Relaxed structures: Zn0.5625Cd0.4375Se/Zn0.4375Cd0.5625Se on Zn0.625Cd0.375Se(001)

Each layer is strained to the substrate's lattice, and an alloy is one quasirandom cell.

A superlattice of the two layers (Cd25Se48Zn23), relaxed in r2SCAN:
96
Lattice="8.235 0 0 0 8.235 0 0 0 35.6908" pbc="T T T"
Zn 4.08 0.04 0.599
Zn 0.036 0.037 0.668
Cd 4.07 4.069 0.667
Zn 0.041 4.079 0.753
Se 6.156 0.043 1.915
Se 2.079 0.098 2.047
Se 6.261 4.108 2.118
Se 1.971 4.007 2.255
Zn 2.041 1.976 3.622
Cd 2.058 6.243 3.644
Cd 6.187 6.268 3.607
Cd 6.175 1.999 3.672
Se 0.121 1.926 5.13
Se 3.982 1.939 5.118
Se 4.133 6.284 5.248
Se 8.228 6.285 5.257
Zn 0.034 0.029 6.667
Zn 4.079 0.034 6.667
Cd 0.053 4.066 6.657
Cd 4.071 4.07 6.658
Se 6.181 0.123 7.968
Se 2.047 0.004 8.092
Se 6.178 4.001 8.206
Se 2.063 4.122 8.339
Zn 2.043 1.989 9.564
Zn 6.197 1.984 9.558
Zn 2.038 6.255 9.567
Cd 6.19 6.253 9.557
Se 4.121 1.917 10.883
Se 0.001 2.022 10.945
Se 3.999 6.305 11.009
Se 0.114 6.2 11.065
Zn 0.032 4.078 12.327
Zn 0.029 0.033 12.393
Zn 4.082 0.037 12.442
Cd 4.073 4.07 12.388
Se 6.196 8.232 13.709
Se 2.029 0.125 13.825
Se 6.308 4.136 13.757
Se 1.912 3.992 13.882
Cd 6.26 2.053 15.344
Cd 1.994 6.191 15.313
Zn 1.977 2.042 15.354
Cd 6.284 6.201 15.379
Se 4.009 2.078 16.693
Se 4.115 6.163 16.837
Se 0.108 2.053 16.959
Se 0.049 6.176 17.094
Zn 0.04 0.035 18.38
Cd 4.07 0.053 18.354
Zn 0.037 4.078 18.39
Cd 4.062 4.068 18.407
Se 6.274 0.03 19.766
Se 6.286 4.099 19.809
Se 1.954 0.101 19.904
Se 1.928 4.008 19.951
Zn 1.985 2.03 21.4
Cd 6.225 2.044 21.445
Cd 2.015 6.192 21.422
Cd 6.247 6.202 21.384
Se 3.982 2.056 22.813
Se 4.14 6.174 22.949
Se 0.121 1.941 22.979
Se 8.234 6.294 23.103
Zn 0.037 0.037 24.525
Cd 4.068 0.044 24.517
Cd 0.038 4.079 24.493
Cd 4.058 4.068 24.51
Se 6.288 0.126 25.945
Se 1.936 0.002 26.078
Se 6.18 4.007 26.052
Se 2.034 4.121 26.184
Zn 2.007 2.035 27.478
Zn 6.254 2.037 27.47
Zn 1.991 6.204 27.483
Cd 6.248 6.214 27.472
Se 4.13 2.022 28.711
Se 4.005 6.204 28.838
Se 0.009 2.058 28.935
Se 0.12 6.177 29.06
Cd 4.072 4.068 30.349
Zn 0.031 0.036 30.357
Cd 4.071 0.044 30.424
Zn 0.035 4.08 30.373
Se 6.278 4.133 31.78
Se 6.302 8.227 31.79
Se 1.914 0.12 31.914
Se 1.949 3.982 31.909
Zn 1.976 2.045 33.415
Cd 6.243 2.065 33.392
Cd 2 6.169 33.364
Cd 6.272 6.18 33.432
Se 4.007 1.965 34.78
Se 4.11 6.266 34.917
Se 0.098 2.086 34.989
Se 0.046 6.149 35.122
